Relaxed structures from a DFT study of Al(C2H5)(EtCp) adsorbed on Al-terminated RuAl(100)

They can include metastable forms and reference structures, such as a clean host or a free molecule. Learned potentials proposed many of the starting structures, and made any amorphous part.

A slab (Al73C9H14Ru54), relaxed in rev-vdW-DF2 with the first 72 atoms held:
150
Lattice="12.6974 0 0 0 12.6974 0 0 0 27.5" pbc="T T F"
Al 0 0 6
Al 4.233 0 6
Al 8.465 0 6
Al 2.116 2.116 6
Al 6.349 2.116 6
Al 10.581 2.116 6
Al 0 4.233 6
Al 4.233 4.233 6
Al 8.465 4.233 6
Al 2.116 6.349 6
Al 6.349 6.349 6
Al 10.581 6.349 6
Al 0 8.465 6
Al 4.233 8.465 6
Al 8.465 8.465 6
Al 2.116 10.581 6
Al 6.349 10.581 6
Al 10.581 10.581 6
Ru 2.116 0 7.496
Ru 6.349 0 7.496
Ru 10.581 0 7.496
Ru 0 2.116 7.496
Ru 4.233 2.116 7.496
Ru 8.465 2.116 7.496
Ru 2.116 4.233 7.496
Ru 6.349 4.233 7.496
Ru 10.581 4.233 7.496
Ru 0 6.349 7.496
Ru 4.233 6.349 7.496
Ru 8.465 6.349 7.496
Ru 2.116 8.465 7.496
Ru 6.349 8.465 7.496
Ru 10.581 8.465 7.496
Ru 0 10.581 7.496
Ru 4.233 10.581 7.496
Ru 8.465 10.581 7.496
Al 0 0 8.993
Al 4.233 0 8.993
Al 8.465 0 8.993
Al 2.116 2.116 8.993
Al 6.349 2.116 8.993
Al 10.581 2.116 8.993
Al 0 4.233 8.993
Al 4.233 4.233 8.993
Al 8.465 4.233 8.993
Al 2.116 6.349 8.993
Al 6.349 6.349 8.993
Al 10.581 6.349 8.993
Al 0 8.465 8.993
Al 4.233 8.465 8.993
Al 8.465 8.465 8.993
Al 2.116 10.581 8.993
Al 6.349 10.581 8.993
Al 10.581 10.581 8.993
Ru 2.116 0 10.489
Ru 6.349 0 10.489
Ru 10.581 0 10.489
Ru 0 2.116 10.489
Ru 4.233 2.116 10.489
Ru 8.465 2.116 10.489
Ru 2.116 4.233 10.489
Ru 6.349 4.233 10.489
Ru 10.581 4.233 10.489
Ru 0 6.349 10.489
Ru 4.233 6.349 10.489
Ru 8.465 6.349 10.489
Ru 2.116 8.465 10.489
Ru 6.349 8.465 10.489
Ru 10.581 8.465 10.489
Ru 0 10.581 10.489
Ru 4.233 10.581 10.489
Ru 8.465 10.581 10.489
Al 2.116 2.122 11.942
Al 8.463 8.457 11.942
Al 10.587 10.582 11.945
Al -0.001 12.692 11.945
Al 8.459 0.028 11.973
Al 6.377 2.103 11.99
Al 10.554 2.123 11.974
Al 4.223 4.236 11.966
Al 8.483 4.204 11.988
Al 12.695 4.238 11.962
Al 2.117 6.344 11.957
Al 10.582 6.344 11.955
Al 6.344 6.363 11.955
Al 0.001 8.465 11.951
Al 4.236 8.463 11.958
Al 2.117 10.58 11.951
Al 6.341 10.588 11.96
Al 4.239 12.691 11.954
Ru 6.361 4.234 13.438
Ru 6.347 0.023 13.547
Ru 10.582 -0.001 13.511
Ru 0.02 2.115 13.493
Ru 4.222 2.124 13.485
Ru 10.558 4.236 13.547
Ru 4.241 6.33 13.52
Ru 8.454 6.349 13.505
Ru 0.002 6.351 13.523
Ru 2.115 8.466 13.523
Ru 6.35 8.458 13.545
Ru 10.585 8.469 13.524
Ru 0.001 10.58 13.527
Ru 4.229 10.581 13.531
Ru 8.466 10.558 13.488
Ru 2.112 12.694 13.519
Ru 2.138 4.232 13.557
Ru 8.441 2.136 13.864
Al 4.228 0.02 14.767
Al 12.695 -0.001 14.768
Al 2.134 2.114 14.764
Al 10.689 2.118 14.776
Al 0.001 4.234 14.763
Al 2.133 6.347 14.771
Al 6.338 6.308 14.831
Al 10.573 6.351 14.768
Al 4.234 8.443 14.765
Al 0 8.462 14.776
Al 8.468 8.451 14.757
Al 2.116 10.581 14.775
Al 6.348 10.588 14.767
Al 10.582 10.585 14.771
Al 8.471 12.576 14.775
Al 6.148 2.208 14.941
Al 4.291 4.225 14.925
Al 8.397 4.4 14.969
Al 8.226 2.239 16.367
C 5.088 4.031 16.879
C 6.362 3.118 16.997
C 7.58 4.154 17.068
C 5.559 5.371 17.226
C 6.928 5.503 17.238
H 8.601 6.857 17.203
H 4.88 6.204 17.436
H 11.133 1.535 17.477
H 4.253 3.676 17.503
H 7.064 7.59 17.697
C 7.683 6.68 17.796
H 8.972 0.27 17.867
H 6.285 2.537 17.934
C 8.999 1.37 17.982
H 8.23 3.986 17.95
C 10.438 1.814 18.291
H 10.517 2.907 18.415
H 8.338 1.595 18.84
H 10.834 1.351 19.21
C 8.076 6.487 19.269
H 8.747 5.624 19.395
H 8.603 7.376 19.645
H 7.187 6.32 19.893

A slab (Al73C9H14Ru54), relaxed in rev-vdW-DF2 with the first 72 atoms held:
150
Lattice="12.6974 0 0 0 12.6974 0 0 0 27.5" pbc="T T F"
Al 0 0 6
Al 4.233 0 6
Al 8.465 0 6
Al 2.116 2.116 6
Al 6.349 2.116 6
Al 10.581 2.116 6
Al 0 4.233 6
Al 4.233 4.233 6
Al 8.465 4.233 6
Al 2.116 6.349 6
Al 6.349 6.349 6
Al 10.581 6.349 6
Al 0 8.465 6
Al 4.233 8.465 6
Al 8.465 8.465 6
Al 2.116 10.581 6
Al 6.349 10.581 6
Al 10.581 10.581 6
Ru 2.116 0 7.496
Ru 6.349 0 7.496
Ru 10.581 0 7.496
Ru 0 2.116 7.496
Ru 4.233 2.116 7.496
Ru 8.465 2.116 7.496
Ru 2.116 4.233 7.496
Ru 6.349 4.233 7.496
Ru 10.581 4.233 7.496
Ru 0 6.349 7.496
Ru 4.233 6.349 7.496
Ru 8.465 6.349 7.496
Ru 2.116 8.465 7.496
Ru 6.349 8.465 7.496
Ru 10.581 8.465 7.496
Ru 0 10.581 7.496
Ru 4.233 10.581 7.496
Ru 8.465 10.581 7.496
Al 0 0 8.993
Al 4.233 0 8.993
Al 8.465 0 8.993
Al 2.116 2.116 8.993
Al 6.349 2.116 8.993
Al 10.581 2.116 8.993
Al 0 4.233 8.993
Al 4.233 4.233 8.993
Al 8.465 4.233 8.993
Al 2.116 6.349 8.993
Al 6.349 6.349 8.993
Al 10.581 6.349 8.993
Al 0 8.465 8.993
Al 4.233 8.465 8.993
Al 8.465 8.465 8.993
Al 2.116 10.581 8.993
Al 6.349 10.581 8.993
Al 10.581 10.581 8.993
Ru 2.116 0 10.489
Ru 6.349 0 10.489
Ru 10.581 0 10.489
Ru 0 2.116 10.489
Ru 4.233 2.116 10.489
Ru 8.465 2.116 10.489
Ru 2.116 4.233 10.489
Ru 6.349 4.233 10.489
Ru 10.581 4.233 10.489
Ru 0 6.349 10.489
Ru 4.233 6.349 10.489
Ru 8.465 6.349 10.489
Ru 2.116 8.465 10.489
Ru 6.349 8.465 10.489
Ru 10.581 8.465 10.489
Ru 0 10.581 10.489
Ru 4.233 10.581 10.489
Ru 8.465 10.581 10.489
Al 0.002 0 11.944
Al 10.59 2.116 11.944
Al 8.462 4.236 11.946
Al 4.233 8.478 11.949
Al 12.696 8.459 11.949
Al 2.119 10.58 11.948
Al 10.576 10.576 11.946
Al 4.241 0.032 11.996
Al 2.15 2.12 11.998
Al 6.32 2.111 11.998
Al 0.008 4.233 11.951
Al 4.231 4.204 11.98
Al 2.111 6.336 11.955
Al 6.353 6.348 11.951
Al 10.582 6.351 11.95
Al 8.463 8.463 11.951
Al 6.345 10.591 11.961
Al 8.448 12.695 11.953
Ru 2.122 0.012 13.491
Ru 0.007 2.113 13.514
Ru 8.489 2.118 13.502
Ru 2.114 4.201 13.537
Ru 6.353 4.226 13.52
Ru 10.589 4.234 13.511
Ru 12.695 6.347 13.523
Ru 4.232 6.371 13.494
Ru 8.467 6.356 13.52
Ru 2.112 8.456 13.531
Ru 6.346 8.469 13.542
Ru 10.579 8.462 13.533
Ru 4.229 10.593 13.528
Ru 8.461 10.571 13.513
Ru 12.686 10.572 13.503
Ru 10.583 12.691 13.51
Ru 6.329 0.015 13.558
Ru 4.242 2.115 13.789
Al 8.476 4.239 14.747
Al 2.096 10.594 14.733
Al 0.013 12.688 14.743
Al 8.465 12.685 14.74
Al 10.596 2.113 14.761
Al 0.005 4.226 14.772
Al 4.225 4.338 14.797
Al 2.114 6.322 14.763
Al 6.348 6.335 14.764
Al 10.581 6.342 14.773
Al 4.226 8.481 14.772
Al 8.464 8.465 14.78
Al 12.696 8.462 14.772
Al 6.346 10.603 14.784
Al 10.576 10.583 14.767
Al 6.508 2.125 14.918
Al 2.011 2.067 15.02
Al 4.176 12.604 14.966
Al 4.432 2.095 16.381
H 7.406 1.55 16.948
H 2.826 12.132 16.932
C 2.329 1.639 17.021
C 6.466 2.103 17.137
C 3.278 0.408 17.175
H 7.523 4.016 17.306
H 1.344 1.433 17.502
H 5.966 1.413 17.851
C 3.165 2.632 17.867
C 6.786 3.415 17.867
H 5.891 4.049 17.983
H 2.755 3.624 18.074
H 5.284 11.652 18.511
C 3.842 0.51 18.553
H 7.204 3.239 18.872
C 3.754 1.814 18.954
C 4.526 12.056 19.216
H 3.801 11.229 19.343
H 4.19 2.227 19.866
H 5.966 0.446 20.44
C 5.186 12.375 20.555
H 5.656 11.48 20.985
H 4.449 0.055 21.279

A slab (Al73C9H14Ru54), relaxed in rev-vdW-DF2 with the first 72 atoms held:
150
Lattice="12.6974 0 0 0 12.6974 0 0 0 27.5" pbc="T T F"
Al 0 0 6
Al 4.233 0 6
Al 8.465 0 6
Al 2.116 2.116 6
Al 6.349 2.116 6
Al 10.581 2.116 6
Al 0 4.233 6
Al 4.233 4.233 6
Al 8.465 4.233 6
Al 2.116 6.349 6
Al 6.349 6.349 6
Al 10.581 6.349 6
Al 0 8.465 6
Al 4.233 8.465 6
Al 8.465 8.465 6
Al 2.116 10.581 6
Al 6.349 10.581 6
Al 10.581 10.581 6
Ru 2.116 0 7.496
Ru 6.349 0 7.496
Ru 10.581 0 7.496
Ru 0 2.116 7.496
Ru 4.233 2.116 7.496
Ru 8.465 2.116 7.496
Ru 2.116 4.233 7.496
Ru 6.349 4.233 7.496
Ru 10.581 4.233 7.496
Ru 0 6.349 7.496
Ru 4.233 6.349 7.496
Ru 8.465 6.349 7.496
Ru 2.116 8.465 7.496
Ru 6.349 8.465 7.496
Ru 10.581 8.465 7.496
Ru 0 10.581 7.496
Ru 4.233 10.581 7.496
Ru 8.465 10.581 7.496
Al 0 0 8.993
Al 4.233 0 8.993
Al 8.465 0 8.993
Al 2.116 2.116 8.993
Al 6.349 2.116 8.993
Al 10.581 2.116 8.993
Al 0 4.233 8.993
Al 4.233 4.233 8.993
Al 8.465 4.233 8.993
Al 2.116 6.349 8.993
Al 6.349 6.349 8.993
Al 10.581 6.349 8.993
Al 0 8.465 8.993
Al 4.233 8.465 8.993
Al 8.465 8.465 8.993
Al 2.116 10.581 8.993
Al 6.349 10.581 8.993
Al 10.581 10.581 8.993
Ru 2.116 0 10.489
Ru 6.349 0 10.489
Ru 10.581 0 10.489
Ru 0 2.116 10.489
Ru 4.233 2.116 10.489
Ru 8.465 2.116 10.489
Ru 2.116 4.233 10.489
Ru 6.349 4.233 10.489
Ru 10.581 4.233 10.489
Ru 0 6.349 10.489
Ru 4.233 6.349 10.489
Ru 8.465 6.349 10.489
Ru 2.116 8.465 10.489
Ru 6.349 8.465 10.489
Ru 10.581 8.465 10.489
Ru 0 10.581 10.489
Ru 4.233 10.581 10.489
Ru 8.465 10.581 10.489
Al 12.692 0 11.945
Al 10.582 2.11 11.944
Al 8.458 4.234 11.941
Al 2.122 10.58 11.944
Al 4.238 0.001 11.963
Al 8.465 -0.001 11.951
Al 2.123 2.144 11.975
Al 6.344 2.115 11.955
Al 0.028 4.238 11.972
Al 4.203 4.215 11.988
Al 2.103 6.319 11.99
Al 6.363 6.354 11.955
Al 10.588 6.356 11.959
Al 4.236 8.475 11.966
Al 8.463 8.462 11.958
Al 12.691 8.46 11.954
Al 6.344 10.581 11.958
Al 10.58 10.581 11.952
Ru 4.234 6.339 13.436
Ru 10.58 0 13.527
Ru 0 2.115 13.508
Ru 4.236 2.139 13.546
Ru 8.47 2.113 13.523
Ru 6.351 4.243 13.502
Ru 10.559 4.232 13.488
Ru 8.459 6.348 13.545
Ru 0.023 6.352 13.544
Ru 2.124 8.471 13.487
Ru 6.33 8.456 13.521
Ru 10.582 8.469 13.53
Ru 8.466 10.583 13.524
Ru 12.694 10.587 13.522
Ru 2.115 12.678 13.495
Ru 6.351 12.696 13.524
Ru 4.232 10.56 13.56
Ru 2.136 4.256 13.863
Al -0.001 0.005 14.77
Al 4.235 0 14.764
Al 8.462 0 14.776
Al 2.117 2.007 14.783
Al 6.352 2.126 14.767
Al 10.586 2.116 14.769
Al 8.451 4.229 14.756
Al 12.578 4.229 14.772
Al 10.589 6.35 14.766
Al 6.308 6.359 14.832
Al 0.02 8.469 14.768
Al 8.443 8.464 14.765
Al 2.113 10.56 14.764
Al 6.347 10.564 14.772
Al 10.581 10.581 14.776
Al 2.208 6.54 14.947
Al 4.223 8.405 14.926
Al 4.403 4.304 14.963
Al 2.255 4.447 16.373
C 4.02 7.605 16.884
C 3.118 6.323 16.996
C 4.167 5.115 17.053
H 6.879 4.116 17.198
C 5.513 5.78 17.222
C 5.362 7.148 17.229
H 6.188 7.835 17.441
H 3.654 8.441 17.501
H 0.87 2.742 17.693
H 7.6 5.661 17.684
C 6.695 5.037 17.785
H 4.015 4.465 17.935
H 2.542 6.388 17.938
C 1.281 3.733 17.961
H 0.393 4.384 18.08
H 2.872 2.929 19.239
C 2.029 3.637 19.298
C 6.502 4.65 19.26
H 5.641 3.979 19.391
H 7.393 4.128 19.639
H 2.441 4.61 19.611
H 6.333 5.543 19.88
H 1.374 3.289 20.113
